Relaxed structures from a DFT study of Ir on In's site in InP (F-43m)

They can include metastable forms and reference structures, such as a clean host or a free molecule. Learned potentials proposed many of the starting structures, and made any amorphous part.

A periodic cell (In107IrP108, charge -1, net moment 3 μB), relaxed in HSE06:
216
Lattice="0 0 17.7201 0 17.7203 0 -17.7203 0 0" pbc="T T T"
In -11.827 0 0
In -5.893 0 0
In -14.819 2.901 0.023
In -8.86 2.949 0
In -11.827 5.893 0.003
In 0 5.893 0
In -14.771 8.861 0
In -8.86 8.86 -0.001
In -2.949 8.86 0
In -5.893 11.827 0.003
In 0 11.827 0
In -8.861 14.771 0
In -2.901 14.819 0.023
Ir -17.718 17.717 0.003
P -16.371 1.352 1.349
P -1.352 16.371 1.349
P -10.34 1.476 1.476
P -4.417 1.473 1.474
P -13.31 4.411 1.47
P -7.38 4.427 1.476
P -1.473 4.417 1.474
P -16.245 7.381 1.476
P -10.342 7.379 1.474
P -4.427 7.38 1.476
P -13.294 10.341 1.476
P -7.379 10.342 1.474
P -1.476 10.34 1.476
P -16.248 13.305 1.473
P -10.341 13.294 1.476
P -4.411 13.31 1.471
P -13.305 16.248 1.473
P -7.381 16.245 1.476
In -14.821 0.025 2.899
In -8.86 0 2.949
In -17.697 2.901 2.901
In -5.895 2.945 2.945
In -8.86 5.904 2.95
In -2.945 5.895 2.945
In -11.817 8.861 2.949
In -5.904 8.86 2.95
In 0 8.861 2.949
In -14.776 11.827 2.944
In -8.861 11.817 2.949
In -11.827 14.776 2.944
In -0.025 14.821 2.9
In -2.901 17.697 2.901
In -11.823 2.952 2.951
In -14.769 5.898 2.951
In -2.952 11.823 2.951
In -5.898 14.769 2.951
P -13.311 1.471 4.409
P -7.38 1.476 4.427
P -1.474 1.474 4.417
P -16.25 4.411 4.41
P -10.338 4.428 4.428
P -4.428 4.428 4.428
P -13.293 7.382 4.428
P -7.383 7.383 4.428
P -1.476 7.38 4.427
P -16.245 10.341 4.426
P -10.338 10.338 4.428
P -4.428 10.338 4.428
P -13.293 13.293 4.428
P -7.382 13.293 4.428
P -1.471 13.311 4.409
P -16.248 16.248 4.416
P -10.341 16.245 4.426
P -4.411 16.25 4.41
In -11.828 0.004 5.892
In 0 0 5.893
In -2.945 2.945 5.895
In -14.769 2.952 5.897
In -8.86 2.95 5.904
In -17.718 5.893 5.893
In -11.816 5.905 5.905
In -5.904 5.904 5.904
In -14.771 8.861 5.903
In -8.86 8.86 5.905
In -2.95 8.86 5.904
In -11.817 11.817 5.903
In -5.905 11.816 5.905
In -0.004 11.828 5.892
In -14.776 14.776 5.894
In -8.861 14.771 5.903
In -2.952 14.769 5.897
In -5.893 17.718 5.893
P -16.245 1.476 7.38
P -10.342 1.474 7.379
P -4.427 1.476 7.38
P -13.293 4.428 7.382
P -7.383 4.428 7.383
P -1.476 4.427 7.38
P -16.247 7.379 7.379
P -10.337 7.383 7.383
P -4.428 7.383 7.383
P -13.292 10.338 7.383
P -7.383 10.337 7.383
P -1.474 10.342 7.379
P -16.245 13.294 7.379
P -10.338 13.292 7.383
P -4.428 13.293 7.382
P -13.294 16.245 7.379
P -7.379 16.247 7.379
P -1.476 16.245 7.38
In -14.771 0 8.86
In -8.86 0.001 8.86
In -2.949 0 8.86
In -5.904 2.95 8.86
In 0 2.949 8.86
In -11.816 2.95 8.86
In -14.771 5.904 8.86
In -8.86 5.905 8.86
In -2.95 5.904 8.86
In -11.816 8.86 8.86
In -5.905 8.86 8.86
In -0.001 8.86 8.86
In -14.771 11.817 8.859
In -8.86 11.816 8.86
In -2.95 11.816 8.86
In -11.817 14.771 8.859
In -5.904 14.771 8.86
In 0 14.771 8.86
P -13.294 1.476 10.34
P -7.378 1.473 10.342
P -1.476 1.476 10.34
P -16.244 4.427 10.34
P -10.337 4.428 10.338
P -4.427 4.427 10.339
P -13.292 7.383 10.337
P -7.383 7.383 10.338
P -1.473 7.378 10.342
P -16.247 10.342 10.341
P -10.337 10.337 10.337
P -4.428 10.337 10.338
P -13.293 13.293 10.338
P -7.383 13.292 10.337
P -1.476 13.294 10.34
P -16.245 16.245 10.34
P -10.342 16.247 10.341
P -4.427 16.244 10.34
In -5.892 0.003 11.828
In 0 0 11.827
In -14.775 2.945 11.825
In -8.86 2.95 11.817
In -2.951 2.951 11.825
In -11.816 5.904 11.816
In -5.904 5.904 11.816
In -0.003 5.892 11.828
In -14.771 8.86 11.816
In -8.86 8.86 11.815
In -2.95 8.86 11.817
In -17.718 11.827 11.827
In -11.816 11.816 11.815
In -5.904 11.816 11.816
In -14.769 14.769 11.822
In -8.86 14.771 11.816
In -2.945 14.776 11.825
In -11.827 17.718 11.827
P -16.246 1.473 13.303
P -10.34 1.476 13.293
P -4.408 1.469 13.312
P -13.292 4.428 13.292
P -7.381 4.427 13.293
P -1.469 4.408 13.312
P -16.244 7.38 13.293
P -10.337 7.383 13.292
P -4.427 7.381 13.293
P -13.293 10.338 13.292
P -7.383 10.337 13.292
P -1.476 10.34 13.293
P -16.25 13.31 13.31
P -10.338 13.293 13.292
P -4.428 13.292 13.292
P -13.31 16.25 13.31
P -7.38 16.244 13.293
P -1.473 16.246 13.303
In -8.86 0 14.771
In -2.898 0.023 14.822
In -11.825 2.945 14.775
In -0.023 2.898 14.822
In -5.896 2.951 14.77
In -14.776 5.895 14.775
In -8.86 5.904 14.77
In -2.951 5.896 14.77
In -11.816 8.86 14.77
In -5.904 8.86 14.77
In 0 8.86 14.771
In -14.769 11.823 14.769
In -8.86 11.816 14.77
In -2.945 11.825 14.775
In -17.697 14.819 14.819
In -11.823 14.769 14.769
In -5.895 14.776 14.775
In -14.819 17.697 14.819
P -13.303 1.474 16.246
P -7.38 1.476 16.245
P -16.246 4.417 16.247
P -10.34 4.427 16.244
P -13.294 7.38 16.244
P -7.378 7.378 16.247
P -1.476 7.38 16.245
P -16.245 10.34 16.244
P -10.342 10.342 16.247
P -4.427 10.34 16.244
P -13.311 13.311 16.249
P -7.38 13.294 16.244
P -1.474 13.303 16.246
P -10.34 16.245 16.244
P -4.417 16.246 16.247
P -4.408 4.408 16.251
P -1.345 1.346 16.375
P -16.371 16.371 16.368
In -2.898 2.898 17.697
In -5.892 5.892 17.717
In -11.828 11.828 17.716
In -14.821 14.821 17.695

A periodic cell (In107IrP108, net moment 2 μB), relaxed in HSE06:
216
Lattice="0 0 17.7201 0 17.7203 0 -17.7203 0 0" pbc="T T T"
In -14.851 2.894 0.01
In -8.861 2.947 0.001
In -11.839 5.88 0.004
In -0.005 5.91 0.003
In -14.767 8.859 0.001
In -8.859 8.862 0.001
In -2.954 8.861 0
In -17.717 11.809 -0.001
In -11.825 11.827 0
In -5.878 11.845 -0.001
In -8.86 14.773 0
In -11.829 17.715 0.006
P -1.251 16.399 1.321
P -16.425 1.337 1.406
P -10.343 1.473 1.475
P -4.408 1.48 1.463
P -13.336 4.387 1.471
P -7.38 4.424 1.474
P -1.476 4.434 1.478
P -16.243 7.384 1.478
P -10.345 7.37 1.47
P -4.432 7.384 1.475
P -13.286 10.335 1.476
P -1.476 10.336 1.475
P -7.37 10.354 1.468
P -16.238 13.277 1.478
P -10.34 13.298 1.475
P -4.373 13.344 1.456
P -13.314 16.245 1.475
P -7.376 16.249 1.472
In -14.817 0.004 2.927
In -8.86 0 2.947
In -2.864 0.023 2.886
In -5.894 2.949 2.946
In -0.003 2.947 2.943
In -8.859 5.902 2.949
In -5.906 8.867 2.948
In -8.855 11.823 2.947
In -2.944 11.829 2.944
In -17.69 14.803 2.917
In -11.825 14.773 2.947
In -5.883 14.781 2.94
In -11.825 2.947 2.951
In -14.769 5.903 2.953
In -2.956 5.909 2.952
In -11.808 8.858 2.951
In 0.001 8.861 2.953
In -14.76 11.808 2.957
P -13.314 1.471 4.411
P -7.377 1.476 4.421
P -1.467 1.486 4.439
P -16.242 4.423 4.424
P -10.341 4.425 4.424
P -4.43 4.431 4.429
P -13.288 7.381 4.427
P -7.383 7.386 4.424
P -1.477 7.384 4.429
P -16.242 10.336 4.431
P -10.33 10.341 4.425
P -4.424 10.349 4.42
P -13.288 13.289 4.431
P -7.368 13.304 4.417
P -1.463 13.322 4.398
P -16.238 16.242 4.443
P -10.34 16.246 4.423
P -4.372 16.264 4.377
In -17.717 0.001 5.911
In -11.825 0.001 5.893
In -5.878 0.001 5.876
In -8.859 2.949 5.901
In -14.767 2.952 5.906
In -2.957 2.956 5.909
In -11.813 5.904 5.906
In -5.908 5.909 5.904
In -0.002 5.903 5.902
In -14.766 8.858 5.908
In -8.858 8.862 5.904
In -2.952 8.867 5.902
In -17.718 11.831 5.89
In -11.808 11.815 5.906
In -5.903 11.821 5.9
In -14.76 14.764 5.912
In -8.855 14.773 5.897
In -2.944 14.777 5.892
P -16.241 1.478 7.387
P -10.341 1.473 7.377
P -4.431 1.476 7.382
P -13.29 4.427 7.385
P -7.386 4.429 7.381
P -1.477 4.431 7.385
P -16.244 7.38 7.383
P -10.336 7.384 7.382
P -4.429 7.388 7.379
P -13.288 10.337 7.383
P -7.38 10.342 7.379
P -1.472 10.347 7.373
P -16.242 13.29 7.385
P -10.33 13.296 7.38
P -4.424 13.301 7.372
P -13.286 16.245 7.386
P -1.476 16.245 7.385
P -7.37 16.253 7.366
In -14.767 -0.001 8.861
In -8.859 0 8.858
In -2.954 0.001 8.86
In -11.814 2.948 8.863
In -5.912 2.951 8.861
In -0.001 2.953 8.861
In -14.769 5.903 8.864
In -8.862 5.905 8.861
In -2.955 5.909 8.86
In -11.813 8.859 8.861
In -5.907 8.863 8.858
In -0.002 8.863 8.858
In -14.766 11.813 8.863
In -8.858 11.816 8.859
In -2.952 11.819 8.853
In -11.808 14.77 8.862
In -5.905 14.773 8.853
In 0.001 14.768 8.86
P -13.294 1.474 10.344
P -7.383 1.473 10.345
P -1.479 1.478 10.336
P -16.246 4.426 10.343
P -10.338 4.427 10.34
P -4.433 4.43 10.336
P -13.291 7.381 10.339
P -7.384 7.384 10.336
P -1.475 7.38 10.34
P -16.244 10.337 10.341
P -10.336 10.339 10.337
P -4.429 10.341 10.333
P -13.288 13.294 10.339
P -7.383 13.297 10.334
P -1.477 13.292 10.336
P -16.243 16.243 10.336
P -4.432 16.246 10.337
P -10.345 16.251 10.35
In -5.896 0.002 11.827
In -14.773 2.947 11.823
In -8.867 2.947 11.821
In -2.957 2.953 11.815
In -11.816 5.902 11.818
In -5.911 5.905 11.815
In -0.004 5.896 11.825
In -14.769 8.857 11.817
In -8.862 8.86 11.815
In -2.955 8.86 11.811
In -11.813 11.814 11.817
In -5.908 11.816 11.812
In -0.002 11.818 11.818
In -14.769 14.768 11.817
In -8.859 14.772 11.818
In -2.955 14.769 11.812
In -11.839 17.716 11.84
In -0.005 17.717 11.81
P -16.26 1.472 13.298
P -10.348 1.473 13.303
P -4.41 1.474 13.308
P -13.296 4.425 13.296
P -7.386 4.425 13.295
P -1.48 4.413 13.307
P -16.246 7.378 13.294
P -10.338 7.381 13.293
P -4.433 7.384 13.291
P -13.29 10.335 13.293
P -7.386 10.34 13.291
P -1.477 10.336 13.289
P -16.242 13.296 13.297
P -10.341 13.297 13.295
P -4.43 13.291 13.289
P -13.337 16.25 13.333
P -7.38 16.246 13.297
P -1.476 16.242 13.287
In -8.861 -0.001 14.774
In -2.902 0.016 14.794
In -11.837 2.94 14.78
In -0.015 2.923 14.798
In -5.9 2.952 14.769
In -14.773 5.898 14.773
In -8.867 5.9 14.773
In -2.957 5.905 14.768
In -11.814 8.858 14.772
In -5.912 8.86 14.769
In -0.001 8.859 14.767
In -14.766 11.815 14.769
In -8.859 11.819 14.771
In -2.957 11.811 14.764
In -11.825 14.77 14.774
In -5.894 14.775 14.771
In -0.003 14.777 14.774
In -14.851 17.71 14.827
P -7.379 1.476 16.245
P -16.26 4.423 16.248
P -10.348 4.418 16.247
P -4.41 4.413 16.246
P -13.294 7.376 16.246
P -7.383 7.376 16.247
P -1.479 7.384 16.242
P -16.241 10.333 16.242
P -10.341 10.343 16.248
P -4.431 10.338 16.244
P -13.314 13.309 16.249
P -7.377 13.3 16.245
P -1.467 13.281 16.234
P -10.343 16.246 16.247
P -4.408 16.257 16.24
P -13.325 1.461 16.259
P -1.353 1.355 16.366
P -16.425 16.313 16.384
Ir -17.691 0.022 17.698
In -5.893 0.003 17.717
In -2.902 2.927 17.705
In -5.896 5.894 17.718
In -14.816 14.793 17.716
In -2.864 14.834 17.697

A periodic cell (In107IrP108, charge +1, net moment 1 μB), relaxed in HSE06:
216
Lattice="0 0 17.7201 0 17.7203 0 -17.7203 0 0" pbc="T T T"
In -2.947 2.946 -0.001
In -8.86 2.952 0
In -11.837 5.882 -0.001
In -5.901 5.901 -0.001
In -14.767 8.859 0.002
In -8.863 8.863 0
In -2.952 8.86 0
In -17.713 11.803 0.006
In -11.826 11.826 0.005
In -5.882 11.838 -0.002
In -14.783 14.784 0.038
In -8.859 14.767 0.002
In -11.802 17.713 0.007
P -16.389 1.261 1.328
P -1.261 16.392 1.327
P -10.334 1.476 1.478
P -4.427 1.477 1.463
P -13.337 4.381 1.467
P -7.38 4.427 1.473
P -1.477 4.426 1.463
P -16.244 7.382 1.476
P -10.348 7.369 1.47
P -4.427 7.38 1.473
P -13.288 10.332 1.477
P -7.368 10.348 1.47
P -1.475 10.334 1.478
P -16.235 13.274 1.484
P -10.332 13.288 1.477
P -4.381 13.337 1.467
P -13.273 16.235 1.484
P -7.382 16.244 1.476
In -2.902 0.029 2.9
In -11.821 2.943 2.948
In -0.029 2.901 2.9
In -14.774 5.895 2.946
In -5.903 8.862 2.95
In -2.943 11.821 2.948
In -17.682 14.788 2.931
In -5.895 14.774 2.946
In -14.786 17.682 2.932
In -5.906 2.955 2.953
In -8.862 5.903 2.95
In -2.955 5.905 2.953
In -17.718 8.859 2.954
In -11.812 8.853 2.953
In -14.755 11.8 2.965
In -8.852 11.812 2.953
In -11.8 14.754 2.966
In -8.858 17.718 2.954
P -13.318 1.466 4.402
P -7.378 1.474 4.425
P -1.468 1.467 4.431
P -16.254 4.38 4.382
P -10.344 4.423 4.422
P -4.428 4.428 4.427
P -13.297 7.372 4.424
P -7.383 7.384 4.424
P -1.474 7.378 4.425
P -16.243 10.332 4.432
P -10.334 10.334 4.427
P -4.423 10.344 4.422
P -13.284 13.284 4.436
P -7.372 13.296 4.424
P -1.466 13.319 4.401
P -16.236 16.236 4.444
P -10.332 16.243 4.433
P -4.38 16.253 4.382
In -5.881 0.001 5.882
In -14.772 2.943 5.898
In -8.863 2.949 5.903
In -2.956 2.956 5.906
In -11.816 5.902 5.905
In -5.908 5.909 5.905
In -0.001 5.882 5.882
In -14.767 8.853 5.908
In -8.858 8.858 5.906
In -2.949 8.863 5.903
In -17.715 11.827 5.893
In -11.807 11.807 5.913
In -5.902 11.816 5.905
In -14.755 14.755 5.919
In -8.852 14.767 5.908
In -2.943 14.772 5.898
In -17.714 17.714 5.916
In -11.827 17.715 5.894
P -16.243 1.475 7.386
P -10.346 1.471 7.374
P -4.425 1.474 7.379
P -13.298 4.423 7.376
P -7.386 4.428 7.379
P -1.474 4.426 7.379
P -16.25 7.368 7.372
P -10.339 7.381 7.38
P -4.428 7.386 7.379
P -13.293 10.334 7.386
P -7.381 10.34 7.38
P -1.471 10.346 7.374
P -16.243 13.288 7.387
P -10.334 13.293 7.386
P -4.423 13.298 7.376
P -13.288 16.243 7.387
P -1.475 16.243 7.386
P -7.368 16.25 7.372
In -8.863 0 8.857
In -2.952 0 8.86
In -11.818 2.949 8.858
In -5.909 2.952 8.855
In 0 2.952 8.86
In -14.77 5.902 8.859
In -8.862 5.906 8.858
In -2.952 5.909 8.855
In -11.814 8.858 8.862
In -5.906 8.862 8.858
In 0.001 8.863 8.857
In -14.767 11.812 8.867
In -8.858 11.814 8.862
In -2.949 11.818 8.858
In -17.718 14.767 8.861
In -11.812 14.767 8.867
In -5.902 14.77 8.859
In -14.767 17.718 8.861
P -13.296 1.474 10.343
P -7.381 1.474 10.338
P -1.478 1.478 10.336
P -16.247 4.426 10.34
P -10.342 4.428 10.334
P -4.431 4.431 10.332
P -13.296 7.383 10.337
P -7.385 7.385 10.334
P -1.474 7.381 10.339
P -10.339 10.339 10.338
P -4.428 10.342 10.334
P -13.296 13.296 10.348
P -7.383 13.296 10.336
P -1.474 13.296 10.343
P -16.245 16.245 10.338
P -4.426 16.247 10.34
P -16.25 10.348 10.352
P -10.348 16.25 10.351
In -11.838 0.001 11.838
In -5.9 0.001 11.819
In -0.002 0.002 11.805
In -14.768 2.955 11.816
In -8.864 2.952 11.81
In -2.956 2.956 11.808
In -11.816 5.908 11.812
In -5.909 5.909 11.811
In -0.001 5.9 11.82
In -14.77 8.861 11.817
In -8.862 8.862 11.814
In -2.952 8.864 11.81
In -11.815 11.815 11.818
In -5.908 11.816 11.812
In -0.001 11.838 11.838
In -14.774 14.774 11.825
In -8.862 14.77 11.817
In -2.955 14.768 11.816
P -16.257 1.475 13.297
P -10.341 1.474 13.294
P -4.418 1.484 13.302
P -13.293 4.428 13.292
P -7.388 4.432 13.288
P -1.484 4.417 13.303
P -16.247 7.38 13.293
P -10.341 7.386 13.291
P -4.431 7.388 13.288
P -13.298 10.344 13.297
P -7.386 10.341 13.291
P -1.474 10.341 13.294
P -16.253 13.337 13.34
P -10.343 13.298 13.297
P -4.428 13.293 13.292
P -7.38 16.247 13.293
P -13.337 16.253 13.339
P -1.476 16.258 13.296
In -14.817 0.029 14.819
In -8.86 0 14.767
In -2.945 0.001 14.777
In -0.001 2.943 14.778
In -11.813 2.956 14.764
In -5.913 2.956 14.763
In -14.767 5.905 14.765
In -8.864 5.91 14.767
In -2.956 5.912 14.764
In -11.817 8.862 14.77
In -5.909 8.864 14.768
In 0 8.86 14.768
In -14.772 11.821 14.776
In -8.862 11.817 14.77
In -2.956 11.814 14.764
In -11.821 14.772 14.776
In -5.906 14.767 14.764
In -0.028 14.819 14.819
P -7.385 1.479 16.241
P -16.257 4.425 16.245
P -10.341 4.426 16.246
P -4.42 4.42 16.236
P -13.295 7.378 16.246
P -7.382 7.382 16.245
P -1.479 7.385 16.241
P -16.242 10.334 16.244
P -10.345 10.345 16.248
P -4.426 10.341 16.246
P -7.378 13.295 16.246
P -10.334 16.242 16.244
P -4.427 16.257 16.244
P -1.378 1.375 16.35
P -13.286 1.468 16.252
P -13.316 13.316 16.253
P -1.467 13.288 16.252
P -16.386 16.388 16.461
In -5.916 0.002 17.718
Ir -0.031 0.034 17.683
In -14.817 2.903 17.69
In -0.002 5.916 17.718
In -2.903 14.819 17.69

A periodic cell (In107IrP108, charge +2), relaxed in HSE06:
216
Lattice="0 0 17.7201 0 17.7203 0 -17.7203 0 0" pbc="T T T"
In -11.793 0 0
In -5.929 0 0
In -2.934 2.934 0.047
In -8.86 2.954 0
In -5.889 5.889 0.003
In 0 5.929 0
In -14.766 8.861 0
In -8.86 8.86 -0.001
In -2.954 8.86 0
In -11.83 11.83 0.003
In 0 11.793 0
In -14.786 14.786 0.042
In -8.861 14.766 0
Ir -17.714 17.714 0.007
P -16.407 1.321 1.313
P -1.321 16.406 1.314
P -10.333 1.478 1.478
P -4.44 1.471 1.473
P -13.325 4.396 1.474
P -7.382 4.428 1.474
P -1.471 4.44 1.473
P -16.242 7.388 1.478
P -10.347 7.374 1.472
P -4.428 7.382 1.474
P -13.293 10.339 1.474
P -7.374 10.347 1.472
P -1.478 10.333 1.478
P -16.249 13.283 1.471
P -10.339 13.293 1.474
P -4.396 13.325 1.474
P -13.283 16.249 1.471
P -7.388 16.243 1.478
In -2.938 0.044 2.937
In -11.815 2.948 2.948
In -0.045 2.938 2.937
In -14.772 5.906 2.948
In -2.948 11.815 2.948
In -17.679 14.786 2.934
In -5.906 14.772 2.949
In -14.786 17.679 2.934
In -8.861 0 2.955
In -5.917 2.964 2.964
In -8.862 5.907 2.952
In -2.964 5.917 2.964
In -11.814 8.859 2.952
In -5.907 8.862 2.952
In 0 8.861 2.955
In -14.758 11.806 2.963
In -8.859 11.814 2.952
In -11.806 14.758 2.963
P -13.327 1.474 4.394
P -7.382 1.474 4.428
P -1.472 1.472 4.439
P -16.246 4.396 4.395
P -10.343 4.425 4.425
P -4.431 4.431 4.431
P -13.295 7.379 4.425
P -7.384 7.384 4.427
P -1.474 7.382 4.428
P -16.246 10.339 4.428
P -10.337 10.337 4.427
P -4.425 10.343 4.425
P -13.29 13.29 4.43
P -7.379 13.295 4.425
P -1.474 13.327 4.394
P -16.249 16.249 4.437
P -10.339 16.246 4.428
P -4.396 16.246 4.395
In -5.891 0.004 5.891
In 0 0 5.927
In -14.772 2.948 5.905
In -8.863 2.952 5.907
In -2.964 2.964 5.916
In -11.815 5.906 5.906
In -5.911 5.911 5.911
In -0.004 5.891 5.891
In -14.768 8.859 5.906
In -8.861 8.861 5.907
In -2.952 8.863 5.907
In -17.717 11.83 5.89
In -11.81 11.81 5.91
In -5.906 11.815 5.906
In -14.758 14.758 5.915
In -8.859 14.768 5.907
In -2.948 14.772 5.905
In -11.83 17.718 5.89
P -16.242 1.478 7.387
P -10.347 1.471 7.373
P -4.428 1.474 7.382
P -13.295 4.425 7.378
P -7.384 4.427 7.384
P -1.474 4.428 7.382
P -16.248 7.374 7.373
P -10.338 7.382 7.382
P -4.427 7.384 7.384
P -13.293 10.337 7.384
P -7.382 10.338 7.382
P -1.471 10.347 7.373
P -16.246 13.293 7.381
P -10.337 13.293 7.384
P -4.425 13.295 7.378
P -13.293 16.246 7.381
P -7.374 16.248 7.373
P -1.478 16.243 7.387
In -14.766 0 8.859
In -8.86 0.001 8.86
In -2.954 0 8.86
In -11.813 2.952 8.857
In -5.907 2.952 8.863
In 0 2.954 8.86
In -14.768 5.907 8.858
In -8.86 5.908 8.86
In -2.952 5.907 8.863
In -11.813 8.861 8.86
In -5.908 8.86 8.86
In -0.001 8.86 8.86
In -14.768 11.814 8.861
In -8.861 11.813 8.86
In -2.952 11.813 8.857
In -11.814 14.768 8.861
In -5.907 14.768 8.858
In 0 14.766 8.859
P -13.292 1.474 10.338
P -7.373 1.471 10.348
P -1.478 1.478 10.333
P -16.246 4.428 10.338
P -10.336 4.427 10.336
P -4.424 4.425 10.343
P -13.293 7.384 10.336
P -7.382 7.382 10.338
P -1.471 7.373 10.348
P -16.248 10.347 10.346
P -10.338 10.338 10.338
P -4.427 10.336 10.336
P -13.295 13.295 10.342
P -7.384 13.293 10.336
P -1.474 13.292 10.338
P -16.243 16.243 10.333
P -10.347 16.248 10.346
P -4.428 16.246 10.338
In -11.829 0.004 11.829
In 0 0 11.791
In -2.948 2.948 11.817
In -14.757 2.964 11.803
In -8.857 2.952 11.813
In -17.717 5.889 11.831
In -11.809 5.911 11.809
In -5.906 5.906 11.815
In -14.768 8.862 11.813
In -8.86 8.86 11.813
In -2.952 8.857 11.813
In -11.815 11.815 11.814
In -5.911 11.809 11.809
In -0.004 11.829 11.829
In -14.772 14.772 11.814
In -8.862 14.768 11.813
In -2.964 14.757 11.803
In -5.889 17.717 11.831
P -16.248 1.471 13.28
P -10.338 1.474 13.292
P -4.392 1.472 13.329
P -13.29 4.431 13.29
P -7.377 4.425 13.296
P -1.472 4.392 13.329
P -16.246 7.382 13.292
P -10.336 7.384 13.293
P -4.424 7.377 13.296
P -13.295 10.343 13.295
P -7.384 10.336 13.293
P -1.474 10.339 13.292
P -16.246 13.325 13.325
P -10.343 13.295 13.295
P -4.431 13.29 13.29
P -13.325 16.246 13.325
P -7.382 16.246 13.292
P -1.471 16.248 13.28
In -14.783 0.045 14.782
In -8.86 0 14.766
In -17.673 2.934 14.786
In -5.904 2.948 14.772
In -11.804 2.964 14.756
In -14.757 5.917 14.756
In -8.857 5.907 14.768
In -2.948 5.904 14.772
In -11.813 8.863 14.768
In -5.907 8.857 14.768
In 0 8.86 14.766
In -14.772 11.815 14.772
In -8.863 11.813 14.768
In -2.964 11.804 14.757
In -11.815 14.772 14.772
In -5.917 14.757 14.756
In -0.045 14.783 14.782
In -2.934 17.673 14.787
P -13.281 1.472 16.249
P -7.387 1.478 16.242
P -16.248 4.44 16.249
P -10.338 4.428 16.246
P -4.392 4.392 16.248
P -13.292 7.382 16.246
P -7.373 7.373 16.249
P -1.478 7.387 16.242
P -16.242 10.333 16.242
P -10.347 10.347 16.25
P -4.428 10.338 16.246
P -13.327 13.327 16.246
P -7.382 13.292 16.246
P -1.472 13.281 16.249
P -10.333 16.242 16.242
P -4.44 16.248 16.249
P -1.305 1.306 16.414
P -16.407 16.407 16.399
In -14.783 2.938 17.675
In -11.829 5.891 17.716
In -5.891 11.829 17.716
In -2.938 14.783 17.676
